Relaxed structures: P4/mmm MnPt(110) on C2/c LaNbO4(010)

2 cells of MnPt(110) on 1 of LaNbO4(010), with [1-1-1] along [001]; the film is strained by +2.9% and −4.1% in the plane and +0.7% along its normal. The learned potential PET-MAD placed the film on the substrate, for up to three pairs of terminations. DFT then relaxed up to 6 Å on each side of the interface, with the rest of the substrate held and the rest of the film rigid, and the same atoms of each slab alone.

The interface (8 La, 12 Mn, 8 Nb, 32 O and 12 Pt atoms), relaxed in r2SCAN+rVV10:
72
Lattice="5.1926 0 0 0.4083 5.5417 0 0 0 48" pbc="T T F"
O 2.933 1.091 7.137
O 5.265 4.471 7.138
La 1.5 2.777 8.019
Nb 3.892 0.007 8.247
O 5.141 1.27 9.042
O 3.06 4.278 9.04
O 2.464 1.338 9.851
O 0.544 4.208 9.852
Nb 1.298 0.003 10.61
La 4.1 2.775 10.938
O 0.113 0.822 11.779
O 2.887 4.721 11.781
O 2.679 1.942 12.819
O 0.325 3.599 12.819
La 3.895 0 13.686
Nb 1.502 2.771 13.986
O 0.368 1.461 14.803
O 2.637 4.08 14.803
O 2.964 1.461 15.544
O 5.233 4.08 15.544
Nb 4.099 2.771 16.361
La 1.298 0 16.662
O 5.276 1.942 17.528
O 2.922 3.599 17.528
O 2.718 0.829 18.553
O 5.48 4.713 18.553
La 1.502 2.771 19.419
Nb 3.895 0 19.72
O 5.029 1.31 20.537
O 3.168 4.232 20.537
O 2.433 1.31 21.277
O 0.572 4.232 21.277
Nb 1.298 0 22.095
La 4.099 2.771 22.395
O 0.121 0.829 23.261
O 2.883 4.713 23.261
O 2.641 1.925 24.257
O 0.319 3.603 24.313
La 4.299 5.536 25.153
Nb 1.504 2.748 25.463
O 0.244 1.522 26.277
O 2.692 4.04 26.255
O 2.79 1.472 26.917
O 5.292 4.083 27.09
Nb 4.039 2.749 27.705
La 1.315 0.034 28.194
O 4.854 1.605 28.922
O 2.939 3.623 28.921
Mn 4.803 1.207 30.896
Mn 2.515 3.586 30.887
Pt 2.215 0.87 31.147
Pt 5.128 3.987 31.177
Mn 1.069 2.421 33.026
Pt 3.668 2.425 33.054
Pt 1.273 5.197 33.14
Mn 3.867 5.196 33.097
Pt 2.259 1.049 35.098
Mn 4.854 1.038 35.088
Mn 2.465 3.801 35.085
Pt 5.059 3.792 35.111
Mn 1.06 2.417 37.108
Pt 3.656 2.417 37.108
Pt 1.264 5.188 37.108
Mn 3.86 5.188 37.108
Pt 2.256 1.032 39.12
Mn 4.852 1.032 39.12
Mn 2.46 3.802 39.12
Pt 5.056 3.802 39.12
Mn 1.06 2.417 41.131
Pt 3.656 2.417 41.131
Pt 1.264 5.188 41.131
Mn 3.86 5.188 41.131

The slab of C2/c LaNbO4(010) alone (8 La, 8 Nb and 32 O atoms), relaxed in r2SCAN+rVV10:
48
Lattice="5.1926 0 0 0.4083 5.5417 0 0 0 35.84" pbc="T T F"
O 2.933 1.091 7.016
O 5.265 4.471 7.017
La 1.5 2.777 7.898
Nb 3.892 0.007 8.126
O 5.141 1.27 8.921
O 3.06 4.278 8.919
O 2.464 1.338 9.73
O 0.544 4.208 9.731
Nb 1.298 0.003 10.489
La 4.1 2.775 10.817
O 0.113 0.822 11.658
O 2.887 4.721 11.66
O 2.679 1.942 12.698
O 0.325 3.599 12.698
La 3.895 0 13.565
Nb 1.502 2.771 13.865
O 0.368 1.461 14.682
O 2.637 4.08 14.682
O 2.964 1.461 15.423
O 5.233 4.08 15.423
Nb 4.099 2.771 16.24
La 1.298 0 16.541
O 5.276 1.942 17.407
O 2.922 3.599 17.407
O 2.718 0.829 18.432
O 5.48 4.713 18.432
La 1.502 2.771 19.298
Nb 3.895 0 19.599
O 5.029 1.31 20.416
O 3.168 4.232 20.416
O 2.433 1.31 21.156
O 0.572 4.232 21.156
Nb 1.298 0 21.974
La 4.099 2.771 22.274
O 0.121 0.829 23.14
O 2.883 4.713 23.14
O 2.673 1.941 24.186
O 0.331 3.599 24.186
La 4.303 5.541 25.033
Nb 1.502 2.769 25.361
O 0.318 1.448 26.124
O 2.685 4.091 26.122
O 2.836 1.498 26.932
O 5.362 4.04 26.933
Nb 4.1 2.768 27.716
La 1.708 5.539 27.969
O 5.05 1.69 28.835
O 3.147 3.843 28.834

The strained slab of P4/mmm MnPt(110) alone (12 Mn and 12 Pt atoms), relaxed in r2SCAN+rVV10:
24
Lattice="5.1926 0 0 0.4083 5.5417 0 0 0 24" pbc="T T F"
Mn 4.691 0.881 6.881
Mn 2.298 3.652 6.882
Pt 2.094 0.881 7.077
Pt 4.895 3.651 7.077
Mn 0.898 2.266 8.973
Pt 3.495 2.266 8.994
Pt 1.102 5.037 8.994
Mn 3.699 5.037 8.973
Pt 2.094 0.881 10.999
Mn 4.691 0.881 10.993
Mn 2.299 3.651 10.993
Pt 4.895 3.651 10.999
Mn 0.898 2.266 13.006
Pt 3.495 2.266 13.006
Pt 1.103 5.037 13.006
Mn 3.699 5.037 13.006
Pt 2.095 0.881 15.017
Mn 4.691 0.881 15.017
Mn 2.299 3.651 15.017
Pt 4.895 3.651 15.017
Mn 0.898 2.266 17.028
Pt 3.495 2.266 17.028
Pt 1.103 5.037 17.028
Mn 3.699 5.037 17.028
